Relaxed structures from a DFT study of Mo on Al's site in a stack of amorphous Al2O3 between Mo(110) electrodes

They can include metastable forms and reference structures, such as a clean host or a free molecule. Learned potentials proposed many of the starting structures, and made any amorphous part.

A periodic cell (Al65Mo81O99), relaxed in r2SCAN:
245
Lattice="10.3305 0 0 -0.961 10.8722 0 0.2817 -0.5914 27.2371" pbc="T T T"
Mo 8.734 4.183 0.037
Mo 3.185 8.191 0.039
Mo 8.307 9.53 0.022
Mo 1.247 0.713 0.055
Mo 8.924 1.421 0.079
Mo 3.624 2.802 0.103
Mo 6.089 4.954 0.123
Mo 0.813 6.133 0.098
Mo 8.528 6.844 0.086
Mo 5.452 10.552 0.076
Mo 7.746 0.486 2.213
Mo 5.073 1.166 2.212
Mo 2.456 1.812 2.19
Mo -0.165 2.494 2.217
Mo 7.493 3.16 2.231
Mo 4.86 3.878 2.202
Mo 2.236 4.515 2.214
Mo -0.375 5.157 2.221
Mo 7.279 5.923 2.225
Mo 4.604 6.579 2.23
Mo 1.979 7.21 2.214
Mo -0.658 7.912 2.23
Mo 6.998 8.627 2.156
Mo 4.353 9.316 2.179
Mo 1.738 9.956 2.18
Mo -0.895 10.638 2.233
Mo 3.895 0.127 4.422
Mo 1.264 0.77 4.446
Mo 6.294 2.163 4.437
Mo 3.654 2.822 4.449
Mo 1.03 3.48 4.422
Mo 8.706 4.189 4.445
Mo 3.417 5.534 4.445
Mo 0.782 6.209 4.437
Mo 8.45 6.909 4.4
Mo 5.804 7.601 4.429
Mo 3.169 8.276 4.439
Mo 0.548 8.934 4.446
Mo 8.209 9.632 4.445
Mo 5.567 10.321 4.432
Mo 8.94 1.471 4.455
Mo 6.047 4.865 4.455
Mo -0.391 5.178 6.61
Mo 7.231 5.878 6.63
Mo 9.654 7.93 6.641
Mo 6.987 8.645 6.65
Mo 9.41 10.66 6.642
Mo 7.749 0.456 6.68
Mo 5.102 1.127 6.691
Mo 2.472 1.806 6.702
Mo 10.163 2.481 6.67
Mo 7.542 3.183 6.662
Mo 4.877 3.863 6.74
Mo 2.244 4.507 6.686
Mo 4.617 6.606 6.651
Mo 1.966 7.232 6.692
Mo 4.354 9.289 6.657
Mo 1.714 9.934 6.669
Mo 8.459 6.861 8.66
Mo 3.877 -0.009 8.805
Mo 9.123 1.477 8.823
Mo 8.754 4.268 8.843
Mo 3.342 5.462 8.849
Mo 5.736 7.535 8.777
Mo 0.445 8.988 8.791
Mo 1.318 0.746 8.896
Mo 6.323 2.087 8.891
Mo 1.046 3.525 8.927
Mo 5.941 4.901 8.891
Mo 0.645 6.311 8.947
Mo 3.151 8.19 8.879
Mo 8.215 9.613 8.983
Mo 5.621 10.385 8.957
Mo 3.609 2.714 9.129
O 7.157 3.703 9.998
O 9.803 3.11 10.244
O 1.763 5.178 10.221
O 1.298 7.819 10.382
O 4.336 7.75 10.734
O 1.074 1.057 11.034
Al 5.074 1.275 11.033
Al 8.179 7.784 11.041
O 2.97 10.632 11.011
Al 7.796 0.534 11.12
Mo 3.058 4.099 11.195
Al 4.379 9.48 11.197
Al 9.445 10.447 11.171
O 3.504 2.102 11.328
O 5.412 4.743 11.411
Al 5.211 6.464 11.579
Al 6.987 3.869 11.783
Al 2.519 0.492 11.882
O 8.056 2.201 11.917
O 6.836 7.151 12.01
Al 9.757 3.333 12.098
O 8.551 4.744 12.103
Al 0.731 8.079 12.068
O 0.487 9.798 12.198
O 9.045 -0.139 12.329
O 1.156 3.859 12.385
O 9.441 7.373 12.371
O 5.82 0.989 12.63
O 3.914 9.375 12.951
O 3.609 3.851 13.252
Al 8.831 5.964 13.322
O 4.749 6.878 13.298
O 6.523 3.433 13.494
O 1.693 7.556 13.52
O 3.026 0.439 13.629
Al 7.749 2.179 13.705
Al 6.438 7.414 13.746
Al 4.815 0.137 13.774
Al 3.451 7.955 13.827
O 9.306 2.987 13.896
Al 2.013 4.033 13.936
Al 7.931 10.318 14.03
O 6.901 8.969 14.175
Al 4.987 3.606 14.302
O -0.221 5.529 14.484
O 7.494 6.193 14.452
O 7.841 0.756 14.718
O 10.473 -0.286 14.879
Al 1.937 -0.086 14.96
O 2.466 5.504 14.995
Al 1.09 6.599 14.973
O 1.155 3.166 15.131
O 4.694 2.237 15.314
O 5.246 5.069 15.271
O 4.435 10.456 15.306
Al 9.8 3.896 15.402
O 3.774 7.823 15.568
Al 3.938 6.061 15.847
O 1.771 9.444 15.825
Al 6.95 -0.036 16.124
O 8.063 3.978 16.091
Al 6.855 5.419 16.068
O 2.128 1.154 16.163
Al 9.933 0.016 16.602
Al 3.756 1.621 16.626
O 0.661 7.059 16.635
Al 3.556 9.489 16.601
O 7.498 9.931 16.617
Al 1.328 2.672 16.869
O 6.651 6.942 16.935
O 10.022 1.735 17.068
O 0.386 4.269 17.08
O 6.842 1.302 17.29
Al 0.943 8.691 17.311
Al 7.196 3.023 17.413
O 5.242 9.57 17.509
O -0.27 9.941 17.518
O 4.273 0.252 17.552
O 6.131 4.385 17.613
O 3.951 5.942 17.56
Al 6.752 8.547 17.56
O 3.006 2.796 17.782
Al 0.447 5.77 17.949
O 2.666 8.645 18.087
Al 5.711 0.302 18.665
Al 3.298 7.08 18.686
Al 9.532 1.921 18.804
O 8.26 3.162 18.841
Al 5.286 5.419 18.779
O 9.404 5.932 18.962
O 9.336 0.203 19.138
O 1.745 6.294 19.099
O 0.451 8.478 19.154
O 7.336 8.478 19.241
Al 3.881 2.846 19.329
O 5.44 2.031 19.353
Al -0.54 9.971 19.37
O 0.589 2.6 19.55
Al 8.364 4.76 19.628
O 4.849 7.096 19.587
Al 2.121 9.717 19.721
O 1.832 0.105 19.838
O 3.989 4.542 19.822
O 3.757 10.183 19.942
O 6.698 5.393 20.017
O 6.932 0.211 20.078
Al 7.403 10.011 20.328
Al 0.922 7.259 20.442
Al 6.42 7.45 20.525
Al 1.506 1.652 20.652
O 3.198 2.097 20.802
Al 6.517 1.831 20.889
O 1.804 8.73 21.137
O 9.077 9.794 21.102
O 9.096 4.575 21.298
O 8.151 2.021 21.426
Al 3.315 5.142 21.379
O 6.272 9.024 21.386
Al 4.78 10.031 21.376
O 5.699 3.299 21.633
O 2.121 6.377 21.617
O -0.365 7.402 21.668
Al 6.233 4.967 21.975
O 7.29 6.565 22.004
Al 9.381 2.971 22.075
O 4.713 5.885 22.128
O 5.445 0.831 22.16
O 0.592 2.025 22.151
Al 8.983 6.101 22.172
Al 4.212 2.478 22.255
Al 2.582 7.895 22.516
O 3.974 8.958 22.55
O 2.98 3.858 22.56
Al -0.413 9.064 22.556
O 1.382 -0.288 23.479
O 8.417 8.886 23.641
O 1.183 8.284 23.712
Al 0.684 1.307 23.788
O 9.222 3.498 23.774
O 6.152 4.699 23.818
O 8.933 6.134 23.924
Al 5.49 0.7 24.044
O 4.363 2.176 24.007
Al 4.792 5.982 23.957
O 5.78 10.23 24.004
O 3.34 7.148 24.126
O 5.876 7.398 24.077
O 9.289 0.95 24.151
Al 2.38 3.965 24.244
Al 7.623 7.327 24.151
Al 4.66 8.773 24.237
Al 7.506 10.27 24.28
O 1.159 5.296 24.416
O 6.69 1.954 24.742
O 3.32 10.251 24.728
O 1.502 2.526 24.783
Al 1.499 9.845 24.779
Al 5.441 3.405 24.889
O 3.892 4.669 24.937
Al 9.747 4.852 24.905
Al 8.429 2.379 24.967
Al 1.699 6.971 24.962
O 7.761 7.437 25.97
O 7.5 10.137 26.041
O 4.93 8.466 26.065
Mo 4.134 -0.362 27.105
Mo 1.275 2.809 27.063
Mo 3.743 4.987 27.149
Mo 6.549 1.699 27.188
Mo 6.094 7.037 27.222
Mo 0.848 8.363 27.226

A periodic cell (Al65Mo81O99), relaxed in r2SCAN:
245
Lattice="10.3305 0 0 -0.961 10.8722 0 0.2817 -0.5914 27.2371" pbc="T T T"
Mo 8.74 4.178 0.037
Mo 5.808 7.628 0.007
Mo 1.257 0.729 0.089
Mo 8.931 1.425 0.075
Mo 3.627 2.794 0.12
Mo 6.089 4.958 0.124
Mo 0.809 6.137 0.131
Mo 8.547 6.846 0.114
Mo 3.194 8.193 0.061
Mo 0.567 8.956 0.064
Mo 8.307 9.562 0.057
Mo 5.462 10.543 0.079
Mo 7.767 0.485 2.221
Mo 5.093 1.163 2.214
Mo 2.47 1.808 2.203
Mo -0.15 2.499 2.227
Mo 7.516 3.155 2.233
Mo 4.884 3.882 2.207
Mo 2.256 4.516 2.225
Mo -0.358 5.154 2.244
Mo 7.296 5.918 2.23
Mo 4.625 6.577 2.238
Mo 2.005 7.204 2.237
Mo -0.639 7.915 2.249
Mo 7.018 8.628 2.176
Mo 4.374 9.313 2.196
Mo 1.76 9.949 2.196
Mo -0.883 10.645 2.258
Mo 3.929 0.127 4.437
Mo 6.329 2.166 4.433
Mo 3.685 2.829 4.449
Mo 1.069 3.482 4.435
Mo 8.735 4.19 4.447
Mo 0.816 6.215 4.445
Mo 8.482 6.91 4.42
Mo 5.838 7.599 4.448
Mo 5.609 10.319 4.434
Mo 1.3 0.765 4.452
Mo 8.974 1.472 4.469
Mo 6.078 4.867 4.455
Mo 3.454 5.537 4.454
Mo 3.209 8.273 4.459
Mo 0.583 8.928 4.465
Mo 8.248 9.63 4.459
Mo -0.344 5.172 6.612
Mo 7.295 5.887 6.644
Mo 7.788 0.449 6.677
Mo 5.137 1.13 6.656
Mo 2.499 1.817 6.693
Mo -0.132 2.478 6.654
Mo 7.575 3.196 6.655
Mo 4.917 3.874 6.713
Mo 2.269 4.526 6.67
Mo 4.667 6.595 6.682
Mo 2.02 7.214 6.704
Mo -0.603 7.92 6.67
Mo 7.035 8.643 6.664
Mo 4.402 9.287 6.676
Mo 1.761 9.948 6.687
Mo -0.862 10.646 6.658
Mo 8.537 6.851 8.663
Mo 3.929 0.063 8.815
Mo 9.178 1.443 8.817
Mo 6.412 2.119 8.828
Mo 8.82 4.246 8.841
Mo 5.834 7.581 8.799
Mo 3.242 8.269 8.846
Mo 0.544 8.962 8.824
Mo 1.373 0.737 8.915
Mo 3.681 2.793 8.917
Mo 1.044 3.545 8.928
Mo 3.412 5.497 8.887
Mo 5.66 10.438 8.943
Mo 6.003 4.96 8.959
Mo 0.763 6.232 8.957
Mo 8.278 9.617 8.983
O 7.231 3.66 9.953
O 9.812 3.029 10.253
O 1.204 7.647 10.444
O 4.466 8.002 10.645
O 3.955 0.003 11.033
Al 5.142 1.42 11.025
O 3.803 2.593 11.007
O 3.311 5.778 11.006
Al 8.061 7.859 11.039
Al 7.884 0.508 11.062
O 1.232 1.036 11.118
Mo 2.622 4.05 11.127
Al 9.458 10.476 11.145
O 5.689 4.966 11.183
Al 4.415 9.663 11.264
Al 4.962 6.506 11.529
Al 6.994 3.947 11.727
O 8.002 2.19 11.877
O 6.684 7.283 11.942
Al 2.479 0.177 11.979
Al 9.635 3.299 12.084
O 8.544 4.759 12.073
Al 0.624 7.947 12.078
O 0.43 9.67 12.203
O 9.1 -0.095 12.353
O 0.993 3.971 12.375
O 9.309 7.366 12.384
O 5.733 1.136 12.699
O 3.785 9.505 12.952
O 3.434 3.775 13.244
Al 8.737 5.959 13.322
O 4.637 6.936 13.26
O 6.441 3.494 13.412
O 1.614 7.541 13.533
Al 7.59 2.141 13.633
O 2.925 0.457 13.657
Al 6.346 7.459 13.663
Al 3.369 8.044 13.791
Al 4.742 0.362 13.919
O 9.176 2.969 13.868
Al 1.898 4.061 13.958
Al 7.904 10.338 14.049
Al 4.872 3.549 14.193
O 6.887 8.974 14.162
O 7.356 6.188 14.391
O -0.311 5.534 14.493
O 7.776 0.758 14.703
O 10.421 -0.302 14.958
Al 1.862 -0.087 14.991
O 2.346 5.488 15.028
Al 1.001 6.619 14.982
O 4.62 2.054 15.133
O 1.04 3.12 15.098
O 5.123 4.993 15.189
O 4.443 10.408 15.299
Al 9.699 3.873 15.356
O 3.752 7.815 15.495
Al 3.87 6.057 15.774
O 1.727 9.445 15.787
Al 6.736 5.356 15.974
Al 6.935 -0.051 16.132
O 7.998 3.985 16.054
O 2.091 1.145 16.186
Al 3.732 1.601 16.61
Al 3.562 9.434 16.562
O 7.465 9.877 16.608
Al 9.905 -0.067 16.718
O 0.595 7.068 16.655
Al 1.262 2.64 16.845
O 6.572 6.84 16.948
O 10.021 1.671 17.135
O 0.295 4.232 17.055
O 6.838 1.292 17.286
Al 1.046 8.692 17.327
Al 7.183 3.01 17.391
O 4.256 0.229 17.513
O 5.979 4.239 17.5
O 3.967 5.928 17.48
Al 6.711 8.485 17.528
O 5.224 9.541 17.522
O -0.313 9.774 17.611
O 2.999 2.812 17.738
Al 0.538 5.717 17.879
O 2.735 8.501 17.876
Al 5.355 5.463 18.62
Al 3.331 7.064 18.629
Al 5.621 0.21 18.675
O 8.282 3.254 18.773
Al 9.473 1.92 18.861
O 1.82 6.196 19.003
O 9.295 0.175 19.118
O 9.709 6 19.183
O 7.371 8.433 19.174
Al 3.905 2.895 19.283
O 5.399 1.953 19.371
O 0.742 8.571 19.386
Al -0.555 9.969 19.421
O 4.848 7.074 19.546
O 0.497 2.684 19.601
Al 8.461 4.822 19.612
O 6.863 5.584 19.652
O 4.07 4.576 19.797
O 1.721 0.217 19.882
O 3.609 10.035 19.986
O 6.85 0.094 20.061
Al 1.918 9.806 20.193
Al 0.706 6.963 20.269
Al 7.366 9.924 20.288
Al 6.454 7.333 20.42
Al 1.465 1.771 20.678
O 3.177 2.159 20.764
Al 6.487 1.763 20.877
O 9.027 9.723 21.077
O 8.171 1.98 21.267
O 9.098 4.553 21.298
Al 3.347 5.288 21.297
O 6.258 8.9 21.322
O 2.198 6.648 21.419
Al 4.776 9.934 21.351
O 5.74 3.297 21.634
O -0.35 7.313 21.678
O 1.441 9.219 21.749
O 7.243 6.39 21.908
O 5.457 0.78 22.12
Al 9.329 2.94 22.061
O 0.567 2.048 22.195
Al 4.164 2.578 22.206
Al 6.203 4.911 22.189
O 4.717 5.861 22.196
Al 8.938 6.064 22.212
O 2.921 3.973 22.469
O 3.955 8.901 22.54
Al -0.296 9.083 22.506
Al 2.445 8.004 22.619
O 8.43 8.891 23.621
O 1.301 -0.254 23.654
O 9.112 3.51 23.749
Al 0.631 1.341 23.849
O 4.301 2.172 23.921
Al 5.451 0.679 23.983
O 6.091 4.655 23.953
Al 4.751 5.986 24.032
O 8.849 6.129 23.953
O 1.129 8.247 23.956
O 5.776 10.212 23.973
O 9.214 0.993 24.129
O 5.897 7.374 24.089
Al 2.311 4.006 24.162
O 3.315 7.142 24.151
Al 7.646 7.394 24.246
Al 4.664 8.758 24.228
O 1.092 5.316 24.338
Al 7.509 10.275 24.259
O 3.309 10.242 24.712
O 6.607 1.932 24.752
O 1.465 2.59 24.785
Al 5.313 3.34 24.95
O 3.805 4.647 24.931
Al 9.705 4.843 24.907
Al 1.474 9.878 24.852
Al 8.343 2.397 24.975
Al 1.713 6.906 25.051
O 7.78 7.467 26.03
O 7.509 10.138 26.027
O 4.936 8.465 26.063
Mo 4.14 -0.371 27.112
Mo 1.281 2.823 27.065
Mo 6.541 1.676 27.193
Mo 3.733 4.978 27.156

A periodic cell (Al65Mo81O99), relaxed in r2SCAN:
245
Lattice="10.3305 0 0 -0.961 10.8722 0 0.2817 -0.5914 27.2371" pbc="T T T"
Mo 8.791 4.214 0.032
Mo 8.356 9.587 0.043
Mo 1.307 0.764 0.081
Mo 8.986 1.451 0.063
Mo 3.679 2.828 0.105
Mo 6.141 4.98 0.108
Mo 0.87 6.164 0.12
Mo 8.596 6.876 0.098
Mo 3.246 8.236 0.057
Mo 0.62 8.98 0.059
Mo 5.508 10.57 0.067
Mo 7.822 0.517 2.211
Mo 5.152 1.2 2.206
Mo 2.531 1.844 2.193
Mo -0.092 2.528 2.223
Mo 7.581 3.185 2.231
Mo 4.949 3.914 2.193
Mo 2.315 4.544 2.215
Mo -0.297 5.184 2.232
Mo 7.359 5.956 2.22
Mo 4.683 6.61 2.223
Mo 2.061 7.235 2.229
Mo -0.577 7.952 2.237
Mo 7.076 8.662 2.161
Mo 4.428 9.349 2.185
Mo 1.815 9.989 2.195
Mo -0.829 10.68 2.252
Mo 3.993 0.167 4.431
Mo 6.396 2.207 4.434
Mo 1.139 3.513 4.431
Mo 8.811 4.228 4.435
Mo 6.156 4.902 4.44
Mo 3.525 5.567 4.43
Mo 0.89 6.256 4.433
Mo 8.553 6.952 4.404
Mo 5.9 7.641 4.427
Mo 3.273 8.315 4.443
Mo 5.673 10.366 4.426
Mo 1.366 0.808 4.451
Mo 9.043 1.512 4.469
Mo 3.755 2.865 4.452
Mo 0.648 8.975 4.453
Mo 8.319 9.671 4.45
Mo -0.27 5.204 6.599
Mo 7.38 5.937 6.611
Mo 4.744 6.622 6.63
Mo 7.11 8.686 6.646
Mo 7.854 0.492 6.687
Mo 5.197 1.195 6.681
Mo 2.569 1.855 6.712
Mo -0.052 2.503 6.665
Mo 7.638 3.22 6.663
Mo 4.984 3.907 6.708
Mo 2.348 4.554 6.672
Mo 2.087 7.254 6.668
Mo -0.517 7.963 6.668
Mo 4.463 9.339 6.663
Mo 1.819 10.012 6.683
Mo -0.782 10.682 6.665
Mo 8.623 6.914 8.647
Mo 5.938 7.642 8.739
Mo 3.3 8.293 8.732
Mo 3.971 0.171 8.838
Mo 9.248 1.483 8.789
Mo 8.962 4.312 8.818
Mo 3.508 5.551 8.846
Mo 6.385 2.164 8.856
Mo 1.186 3.56 8.949
Mo 6.16 5.083 8.876
Mo 0.609 8.974 8.852
Mo 1.455 0.767 9.014
Mo 3.8 2.939 9.03
Mo 0.846 6.241 9.028
Mo 8.36 9.645 9.008
Mo 5.695 10.517 8.956
O 7.355 3.711 9.822
O 9.842 2.995 10.254
O 1.151 7.662 10.489
O 4.691 8.024 10.488
O 5.328 2.725 10.693
O 3.447 5.86 10.939
Al 8.087 0.38 11.006
Mo 2.282 4.417 11.02
O 5.874 5.223 10.992
Al 8.072 7.825 11.046
Al 3.982 9.551 10.982
O 3.999 0.322 11.075
O 1.421 0.8 11.153
Al -0.774 10.376 11.245
Al 5.557 1.12 11.263
Al 5.039 6.62 11.524
Al 6.75 3.821 11.561
O 7.847 2.055 11.801
O 6.709 7.399 12.034
Al 2.643 -0.148 12.116
Al 9.494 3.272 12.071
O 8.356 4.658 12.056
Al 0.568 7.828 12.135
O 9.153 -0.138 12.406
O 0.86 3.883 12.401
O 9.255 7.243 12.374
O 0.365 9.543 12.396
O 3.077 9.243 12.502
O 5.787 1.033 13.003
O 3.372 3.665 13.155
O 4.6 7.053 13.218
O 6.316 3.477 13.337
Al 8.572 5.867 13.293
Al 7.417 2.046 13.587
O 1.484 7.331 13.583
Al 6.292 7.531 13.727
Al 3.179 7.985 13.72
O 2.894 0.457 13.765
O 9.025 2.863 13.812
Al 1.833 3.883 13.916
Al 7.87 10.357 14.099
Al 4.609 0.685 14.207
Al 4.785 3.62 14.154
O 6.771 9.044 14.301
O 7.258 6.215 14.45
O 9.841 5.421 14.493
O 7.748 0.751 14.777
O 10.344 -0.313 15.045
O 2.252 5.32 15.038
Al 0.866 6.422 14.997
Al 1.773 -0.1 15.052
O 0.904 3.018 15.078
O 5.037 5.03 15.168
O 4.319 10.343 15.229
O 4.514 2.169 15.251
Al 9.559 3.764 15.293
O 3.605 7.767 15.432
Al 3.73 6.02 15.765
O 1.637 9.42 15.804
O 7.878 3.896 16.029
Al 6.653 5.306 15.99
Al 6.873 -0.186 16.091
O 2.019 1.14 16.246
Al 3.451 9.383 16.529
O 0.515 6.996 16.649
Al 3.62 1.626 16.732
O 7.401 9.801 16.703
Al 9.807 -0.102 16.807
Al 1.137 2.621 16.851
O 0.198 4.198 17.034
O 6.502 6.71 17.124
O 9.929 1.646 17.187
O 6.734 1.194 17.266
Al 0.966 8.63 17.312
Al 7.08 2.929 17.384
O 4.193 0.197 17.49
O 5.904 4.198 17.5
O 3.899 5.919 17.463
O 5.128 9.458 17.451
Al 6.621 8.42 17.598
O -0.367 9.73 17.638
O 2.889 2.826 17.813
Al 0.438 5.664 17.891
O 2.656 8.454 17.866
Al 5.583 0.212 18.624
Al 5.359 5.523 18.56
Al 3.261 7.025 18.634
O 8.179 3.219 18.772
Al 9.389 1.902 18.922
O 1.735 6.155 18.996
O 9.26 0.141 19.119
O 9.612 5.965 19.194
O 7.298 8.396 19.231
O 5.346 1.956 19.327
Al 3.874 2.945 19.305
O 0.706 8.557 19.406
Al -0.579 9.953 19.439
O 4.822 7.111 19.495
Al 8.374 4.779 19.634
O 0.406 2.689 19.65
O 4.02 4.627 19.774
O 6.73 5.461 19.834
O 1.693 0.224 19.869
O 6.815 0.101 20.013
O 3.577 10.044 19.962
Al 1.89 9.805 20.175
Al 0.682 6.955 20.27
Al 7.331 9.922 20.3
Al 6.358 7.369 20.506
Al 1.444 1.779 20.671
Al 6.471 1.77 20.828
O 3.149 2.192 20.78
O 9.003 9.714 21.087
O 8.176 1.955 21.217
O 8.992 4.539 21.326
Al 3.354 5.331 21.278
Al 4.73 9.98 21.336
O 2.215 6.694 21.378
O 6.207 8.957 21.358
O 5.727 3.299 21.557
O -0.322 7.305 21.698
O 1.427 9.248 21.747
O 7.275 6.508 21.925
Al 6.243 4.951 21.976
O 5.458 0.806 22.104
Al 9.318 2.92 22.057
O 4.774 5.954 22.071
O 0.571 2.054 22.199
Al 4.176 2.611 22.198
Al 8.938 6.077 22.214
O 2.978 4.038 22.48
O 3.936 8.956 22.545
Al -0.295 9.099 22.513
Al 2.443 8.034 22.608
O 8.452 8.909 23.621
O 1.319 -0.232 23.663
O 9.158 3.512 23.747
O 6.116 4.679 23.782
Al 0.658 1.367 23.857
O 4.339 2.217 23.913
Al 4.806 6.009 23.919
Al 5.477 0.717 23.978
O 8.875 6.133 23.954
O 1.16 8.271 23.966
O 5.795 10.246 23.977
O 9.239 1.01 24.123
O 3.345 7.143 24.094
O 5.915 7.407 24.07
Al 2.374 4.038 24.18
Al 7.664 7.4 24.217
Al 4.685 8.787 24.216
O 1.137 5.337 24.338
Al 7.53 10.294 24.254
O 6.648 1.973 24.721
O 3.336 10.282 24.721
O 1.515 2.615 24.775
Al 5.396 3.411 24.883
O 3.885 4.698 24.909
Al 9.75 4.855 24.893
Al 1.501 9.906 24.851
Al 8.382 2.417 24.978
Al 1.772 6.924 25.041
O 7.819 7.492 26.009
O 4.973 8.488 26.048
O 7.549 10.164 26.022
Mo 4.188 -0.333 27.096
Mo 1.338 2.849 27.053
Mo 3.799 5.006 27.137
Mo 6.597 1.704 27.189
Mo 6.141 7.059 27.228
